Relaxed structures from a DFT study of tBuNH2 adsorbed on amorphous SiO2 with 4.1 OH per nm²

They can include metastable forms and reference structures, such as a clean host or a free molecule. Learned potentials proposed many of the starting structures, and made any amorphous part.

A slab (C4H23NO60Si29), relaxed in r2SCAN+rVV10 with the first 34 atoms held:
117
Lattice="12.0481 0 0 -0.1842 12.0409 0 0 0 32" pbc="T T F"
H 6.495 8.504 5
H 1.397 2.37 5.221
H 5.891 4.253 5.189
H 11.44 11.547 5.236
O 0.269 11.591 5.618
O 0.771 2.226 5.933
O 8.161 3.645 6.092
H 10.633 4.226 6.212
Si 6.606 3.958 6.436
Si 6.571 8.685 6.449
Si 0.771 0.764 6.654
O 7.192 10.182 6.744
H 2.94 4.14 6.884
Si 9.444 3.98 7.027
O 5.941 2.668 7.147
O 7.549 7.546 7.092
O 5.076 8.57 7.086
O 2.237 0.405 7.21
O 6.488 5.182 7.481
O 9.145 0.083 7.704
O 11.695 0.874 7.784
O 9.067 5.368 7.81
O 3.884 10.753 7.875
O 9.703 2.679 7.951
Si 7.654 6.183 7.968
Si 7.948 10.878 8
Si 3.326 0.06 8.346
Si 10.2 1.178 8.301
Si 4.285 9.267 8.312
O 8.806 9.659 8.647
O 2.967 8.441 8.835
O 6.863 11.426 9.101
O 5.329 9.28 9.562
O 2.308 11.819 9.685
Si 3.023 4.299 8.33
O 3.037 5.895 8.459
O 4.47 1.162 8.658
Si 5.367 2.509 8.665
O 4.387 3.741 8.993
O 1.808 3.613 9.156
O 7.312 6.429 9.53
Si 2.85 7.021 9.57
O 6.54 2.605 9.788
O 10.361 1.101 9.9
Si 9.186 9.47 10.218
O 1.398 6.786 10.254
O 11.725 3.287 10.535
O 10.663 10.015 10.502
O 4.125 7.036 10.589
Si 1.289 3.326 10.665
O 9 7.955 10.717
Si 7.107 11.494 10.706
O 9.041 3.182 10.769
Si 10.453 2.371 10.912
Si 4.968 8.402 10.914
O 8.001 0.851 11.014
Si 7.617 2.417 10.989
Si 7.663 7.067 10.967
Si 2.001 0.298 11.133
O 8.149 10.336 11.108
O 1.955 1.934 11.213
O 0.316 11.822 11.354
O 6.403 7.965 11.514
O 1.663 4.592 11.646
Si 1.143 6.146 11.728
O 5.867 11.367 11.739
Si 11.412 10.611 11.802
O 3.996 9.271 11.863
O 7.958 5.993 12.127
O 11.687 6.202 12.324
O 0.246 9.369 12.341
O 2.749 11.631 12.262
O 10.73 1.847 12.404
O 7.091 2.729 12.478
O 1.95 7.198 12.689
H 3.696 4.751 12.821
O 10.349 11.251 12.871
Si 3.372 10.296 12.953
H 5.367 4.242 13.074
H 4.913 5.945 13.277
Si 1.162 8.483 13.345
C 4.584 4.915 13.428
H 7.969 10.346 13.448
Si 5.952 11.312 13.393
Si 10.29 0.728 13.474
Si 8.346 6.218 13.703
O 8.74 0.986 13.824
O 9.691 7.141 13.755
Si 7.374 1.905 13.892
Si 11.214 6.607 13.86
O 2.294 9.502 13.878
O 7.107 10.271 13.874
O 4.559 10.721 13.944
O 6.223 0.759 13.984
H 6.949 7.918 14.245
O 0.137 7.813 14.404
O 8.697 4.867 14.463
O 7.125 6.995 14.475
H 2.767 3.14 14.568
H 4.407 2.491 14.715
H 8.107 4.041 14.722
O 11.254 0.948 14.758
C 4.251 4.653 14.889
H 10.572 4.834 14.938
O 11.386 5.36 14.866
H 2.333 5.624 14.939
O 7.309 2.937 15.081
C 3.715 3.244 15.097
H 3.679 6.709 15.299
H 6.24 3.943 15.399
C 3.294 5.697 15.446
H 6.022 5.651 15.43
H 11.09 0.435 15.549
N 5.555 4.761 15.654
H 3.53 3.042 16.155
H 3.111 5.538 16.513
H 5.386 4.729 16.656

A slab (C4H23NO60Si29), relaxed in r2SCAN+rVV10 with the first 34 atoms held:
117
Lattice="12.0481 0 0 -0.1842 12.0409 0 0 0 32" pbc="T T F"
H 6.495 8.504 5
H 1.397 2.37 5.221
H 5.891 4.253 5.189
H 11.44 11.547 5.236
O 0.269 11.591 5.618
O 0.771 2.226 5.933
O 8.161 3.645 6.092
H 10.633 4.226 6.212
Si 6.606 3.958 6.436
Si 6.571 8.685 6.449
Si 0.771 0.764 6.654
O 7.192 10.182 6.744
H 2.94 4.14 6.884
Si 9.444 3.98 7.027
O 5.941 2.668 7.147
O 7.549 7.546 7.092
O 5.076 8.57 7.086
O 2.237 0.405 7.21
O 6.488 5.182 7.481
O 9.145 0.083 7.704
O 11.695 0.874 7.784
O 9.067 5.368 7.81
O 3.884 10.753 7.875
O 9.703 2.679 7.951
Si 7.654 6.183 7.968
Si 7.948 10.878 8
Si 3.326 0.06 8.346
Si 10.2 1.178 8.301
Si 4.285 9.267 8.312
O 8.806 9.659 8.647
O 2.967 8.441 8.835
O 6.863 11.426 9.101
O 5.329 9.28 9.562
O 2.308 11.819 9.685
Si 3.026 4.298 8.326
O 3.034 5.893 8.451
O 4.472 1.163 8.661
Si 5.37 2.511 8.669
O 4.387 3.742 8.992
O 1.809 3.597 9.143
O 7.319 6.419 9.534
Si 2.857 7.017 9.567
O 6.537 2.617 9.803
O 10.356 1.099 9.903
Si 9.193 9.467 10.214
O 1.41 6.765 10.255
O 11.731 3.28 10.549
O 10.679 9.996 10.489
O 4.135 7.029 10.578
Si 1.299 3.313 10.652
O 9 7.955 10.711
Si 7.107 11.49 10.705
O 9.045 3.177 10.792
Si 10.456 2.364 10.918
Si 4.966 8.4 10.913
O 7.977 0.858 11.03
Si 7.61 2.429 11.01
Si 7.659 7.072 10.969
Si 2.006 0.28 11.14
O 8.172 10.353 11.105
O 1.945 1.919 11.218
O 0.326 11.789 11.369
O 6.41 7.989 11.495
O 1.697 4.568 11.64
Si 1.171 6.127 11.733
O 5.864 11.338 11.73
O 3.976 9.263 11.85
Si 11.424 10.569 11.801
O 7.951 6.029 12.158
O 11.719 6.147 12.334
O 2.757 11.623 12.268
O 10.747 1.825 12.411
O 0.233 9.321 12.353
O 7.107 2.747 12.512
O 1.971 7.184 12.687
O 10.35 11.215 12.861
Si 3.365 10.274 12.956
Si 1.165 8.447 13.361
H 7.971 10.325 13.399
Si 5.947 11.278 13.383
Si 10.283 0.685 13.452
H 1.157 3.488 13.565
Si 8.289 6.402 13.723
O 9.72 7.187 13.731
O 8.739 0.954 13.801
Si 7.368 1.86 13.876
H 3.338 2.45 13.944
Si 11.207 6.562 13.86
O 2.277 9.495 13.878
O 7.122 10.253 13.852
O 4.561 10.688 13.941
O 6.222 0.727 13.969
H 3.079 4.959 14.143
H 7.008 8.213 14.172
O 7.128 7.281 14.401
O 0.156 7.752 14.416
N 0.871 3.45 14.541
O 8.483 5.032 14.578
H 0.39 2.56 14.666
H 11.944 4.5 14.73
O 11.238 0.898 14.755
H 9.425 4.908 14.838
O 11.171 5.277 14.811
C 3.037 2.35 14.99
H 2.553 1.377 15.113
H 7.633 3.691 15.066
O 7.287 2.777 15.175
C 2.768 4.834 15.183
C 2.094 3.483 15.393
H 2.093 5.652 15.445
H 11.074 0.364 15.535
H 3.944 2.358 15.597
H 3.661 4.913 15.805
C 1.638 3.326 16.838
H 1.133 2.368 16.983
H 0.946 4.125 17.113
H 2.494 3.361 17.511

A slab (C4H23NO60Si29), relaxed in r2SCAN+rVV10 with the first 34 atoms held:
117
Lattice="12.0481 0 0 -0.1842 12.0409 0 0 0 32" pbc="T T F"
H 6.495 8.504 5
H 1.397 2.37 5.221
H 5.891 4.253 5.189
H 11.44 11.547 5.236
O 0.269 11.591 5.618
O 0.771 2.226 5.933
O 8.161 3.645 6.092
H 10.633 4.226 6.212
Si 6.606 3.958 6.436
Si 6.571 8.685 6.449
Si 0.771 0.764 6.654
O 7.192 10.182 6.744
H 2.94 4.14 6.884
Si 9.444 3.98 7.027
O 5.941 2.668 7.147
O 7.549 7.546 7.092
O 5.076 8.57 7.086
O 2.237 0.405 7.21
O 6.488 5.182 7.481
O 9.145 0.083 7.704
O 11.695 0.874 7.784
O 9.067 5.368 7.81
O 3.884 10.753 7.875
O 9.703 2.679 7.951
Si 7.654 6.183 7.968
Si 7.948 10.878 8
Si 3.326 0.06 8.346
Si 10.2 1.178 8.301
Si 4.285 9.267 8.312
O 8.806 9.659 8.647
O 2.967 8.441 8.835
O 6.863 11.426 9.101
O 5.329 9.28 9.562
O 2.308 11.819 9.685
Si 3.026 4.298 8.325
O 3.034 5.893 8.451
O 4.472 1.163 8.661
Si 5.37 2.511 8.669
O 4.387 3.742 8.992
O 1.808 3.596 9.142
O 7.319 6.419 9.534
Si 2.857 7.017 9.567
O 6.537 2.617 9.803
O 10.356 1.098 9.903
Si 9.193 9.466 10.214
O 1.409 6.766 10.255
O 10.679 9.995 10.488
O 11.731 3.279 10.55
O 4.135 7.029 10.578
Si 1.299 3.312 10.65
O 9 7.954 10.711
Si 7.107 11.49 10.705
O 9.045 3.177 10.792
Si 10.456 2.363 10.919
Si 4.965 8.399 10.913
O 7.977 0.858 11.03
Si 7.61 2.429 11.01
Si 7.659 7.071 10.969
Si 2.005 0.279 11.14
O 8.172 10.353 11.105
O 1.945 1.918 11.218
O 0.326 11.789 11.368
O 6.41 7.989 11.495
O 1.697 4.568 11.638
Si 1.172 6.127 11.732
O 5.865 11.337 11.73
O 3.976 9.262 11.85
Si 11.425 10.568 11.8
O 7.95 6.028 12.158
O 11.719 6.146 12.333
O 2.755 11.622 12.269
O 10.746 1.824 12.411
O 0.236 9.32 12.351
O 7.108 2.746 12.513
O 1.971 7.183 12.688
O 10.351 11.212 12.86
Si 3.365 10.274 12.957
Si 1.166 8.446 13.361
H 7.97 10.325 13.399
Si 5.947 11.278 13.383
Si 10.283 0.682 13.451
H 1.145 3.485 13.553
Si 8.289 6.402 13.723
O 9.72 7.186 13.73
O 8.739 0.95 13.799
Si 7.369 1.858 13.876
H 3.321 2.428 13.916
Si 11.207 6.562 13.859
O 2.278 9.494 13.879
O 7.121 10.252 13.852
O 4.561 10.688 13.941
O 6.222 0.726 13.969
H 3.083 4.936 14.124
H 7.008 8.214 14.171
O 7.128 7.282 14.401
O 0.155 7.752 14.415
N 0.864 3.445 14.529
O 8.483 5.033 14.578
H 0.378 2.557 14.654
H 11.943 4.498 14.726
O 11.238 0.895 14.754
H 9.425 4.909 14.837
O 11.171 5.277 14.81
C 3.023 2.325 14.964
H 2.531 1.356 15.084
H 7.635 3.69 15.066
O 7.291 2.776 15.175
C 2.776 4.811 15.166
C 2.092 3.465 15.375
H 2.109 5.634 15.434
H 11.088 0.348 15.527
H 3.933 2.322 15.567
H 3.673 4.881 15.783
C 1.642 3.307 16.822
H 1.129 2.352 16.965
H 0.959 4.111 17.103
H 2.502 3.331 17.491

A slab (C4H23NO60Si29), relaxed in r2SCAN+rVV10 with the first 34 atoms held:
117
Lattice="12.0481 0 0 -0.1842 12.0409 0 0 0 32" pbc="T T F"
H 6.495 8.504 5
H 1.397 2.37 5.221
H 5.891 4.253 5.189
H 11.44 11.547 5.236
O 0.269 11.591 5.618
O 0.771 2.226 5.933
O 8.161 3.645 6.092
H 10.633 4.226 6.212
Si 6.606 3.958 6.436
Si 6.571 8.685 6.449
Si 0.771 0.764 6.654
O 7.192 10.182 6.744
H 2.94 4.14 6.884
Si 9.444 3.98 7.027
O 5.941 2.668 7.147
O 7.549 7.546 7.092
O 5.076 8.57 7.086
O 2.237 0.405 7.21
O 6.488 5.182 7.481
O 9.145 0.083 7.704
O 11.695 0.874 7.784
O 9.067 5.368 7.81
O 3.884 10.753 7.875
O 9.703 2.679 7.951
Si 7.654 6.183 7.968
Si 7.948 10.878 8
Si 3.326 0.06 8.346
Si 10.2 1.178 8.301
Si 4.285 9.267 8.312
O 8.806 9.659 8.647
O 2.967 8.441 8.835
O 6.863 11.426 9.101
O 5.329 9.28 9.562
O 2.308 11.819 9.685
Si 3.023 4.298 8.33
O 3.038 5.894 8.458
O 4.47 1.162 8.657
Si 5.367 2.509 8.664
O 4.386 3.74 8.994
O 1.808 3.611 9.157
O 7.312 6.427 9.531
Si 2.851 7.02 9.569
O 6.541 2.604 9.785
O 10.359 1.099 9.9
Si 9.187 9.47 10.218
O 1.398 6.782 10.251
O 11.725 3.284 10.54
O 10.666 10.01 10.506
O 4.125 7.037 10.588
Si 1.289 3.323 10.666
O 9 7.954 10.715
Si 7.108 11.493 10.707
O 9.041 3.183 10.766
Si 10.45 2.368 10.913
Si 4.968 8.402 10.914
O 7.997 0.853 11.02
Si 7.616 2.42 10.987
Si 7.662 7.068 10.967
Si 2.002 0.294 11.135
O 8.152 10.339 11.107
O 1.954 1.932 11.215
O 0.319 11.815 11.356
O 6.403 7.967 11.512
O 1.667 4.59 11.647
Si 1.146 6.144 11.726
O 5.868 11.364 11.74
Si 11.414 10.606 11.807
O 3.997 9.271 11.864
O 7.954 5.999 12.133
O 11.69 6.195 12.324
O 2.75 11.629 12.263
O 10.722 1.843 12.405
O 0.242 9.361 12.351
O 7.086 2.741 12.473
O 1.953 7.197 12.685
H 3.72 4.807 12.804
O 10.352 11.249 12.873
Si 3.374 10.295 12.956
H 5.39 4.305 13.068
H 4.925 6.004 13.285
C 4.601 4.971 13.421
Si 1.165 8.478 13.351
Si 5.954 11.316 13.395
Si 10.289 0.715 13.481
H 7.99 10.379 13.514
Si 8.338 6.245 13.706
O 9.694 7.152 13.748
O 8.747 1.021 13.836
Si 7.371 1.92 13.888
Si 11.211 6.604 13.856
O 2.298 9.496 13.879
O 7.105 10.276 13.885
O 4.561 10.725 13.945
O 6.228 0.766 13.979
H 6.965 7.967 14.248
O 0.149 7.791 14.408
H 2.781 3.178 14.518
O 8.672 4.898 14.488
O 7.124 7.038 14.47
H 4.419 2.531 14.679
H 8.081 4.06 14.727
O 11.239 0.781 14.79
C 4.256 4.691 14.876
H 10.473 4.893 14.937
O 11.336 5.339 14.852
H 2.336 5.659 14.921
O 7.3 2.957 15.073
C 3.722 3.278 15.062
H 3.676 6.74 15.309
H 11.154 1.544 15.364
H 6.233 3.974 15.401
C 3.292 5.725 15.439
H 6.023 5.682 15.437
N 5.552 4.793 15.653
H 3.525 3.061 16.115
H 3.1 5.551 16.502
H 5.374 4.757 16.654
